Relaxed crystal structures

HfFe6Ga6 (Immm), relaxed in r2SCAN:
{"group": "Immm", "cell": {"a": 4.914, "b": 8.549, "c": 8.566}, "sites": [["Hf", "2a", 0, 0, 0], ["Fe", "4g", 0, 0.3383, 0], ["Fe", "8k", 0.25, 0.25, 0.25], ["Ga", "4h", 0, 0.29, 0.5], ["Ga", "4i", 0, 0, 0.347], ["Ga", "4j", 0.5, 0, 0.2336]]}

HfFe6Ga6 (C2/m), relaxed in r2SCAN:
{"group": "C2/m", "cell": {"a": 9.871, "b": 8.465, "c": 10.008, "beta": 120.88}, "sites": [["Hf", "4i", 0.0036, 0, 0.2541], ["Fe", "4e", 0.25, 0.25, 0], ["Fe", "4f", 0.25, 0.25, 0.5], ["Fe", "8j", 0.2469, 0.2498, 0.2491], ["Fe", "4i", 0.2394, 0, 0.1196], ["Fe", "4h", 0, 0.2334, 0.5], ["Ga", "4g", 0, 0.1825, 0], ["Ga", "4i", 0.1904, 0, 0.5975], ["Ga", "4i", 0.3423, 0, 0.418], ["Ga", "4i", 0.3349, 0, 0.9248], ["Ga", "8j", -0.0042, 0.339, 0.2534]]}

TiFe6Ga6 (C2/m), relaxed in r2SCAN:
{"group": "C2/m", "cell": {"a": 9.828, "b": 8.439, "c": 9.963, "beta": 120.73}, "sites": [["Ti", "4i", 0.0075, 0, 0.2562], ["Fe", "4e", 0.25, 0.25, 0], ["Fe", "4f", 0.25, 0.25, 0.5], ["Fe", "8j", 0.2473, 0.2498, 0.2493], ["Fe", "4i", 0.2432, 0, 0.1219], ["Fe", "4h", 0, 0.2382, 0.5], ["Ga", "4g", 0, 0.1761, 0], ["Ga", "4i", 0.1812, 0, 0.5931], ["Ga", "4i", 0.3379, 0, 0.4177], ["Ga", "4i", 0.3246, 0, 0.9172], ["Ga", "8j", -0.0035, 0.3332, 0.2512]]}

HfFe6Al6 (C2/m), relaxed in r2SCAN:
{"group": "C2/m", "cell": {"a": 9.845, "b": 8.508, "c": 9.835, "beta": 120.14}, "sites": [["Hf", "4i", 0.0016, 0, 0.2525], ["Fe", "4e", 0.25, 0.25, 0], ["Fe", "4f", 0.25, 0.25, 0.5], ["Fe", "8j", 0.2487, 0.2495, 0.2494], ["Fe", "4i", 0.2354, 0, 0.1179], ["Fe", "4h", 0, 0.2308, 0.5], ["Al", "4g", 0, 0.1906, 0], ["Al", "4i", 0.196, 0, 0.5993], ["Al", "4i", 0.3438, 0, 0.4189], ["Al", "4i", 0.3381, 0, 0.9249], ["Al", "8j", -0.0031, 0.3414, 0.2519]]}
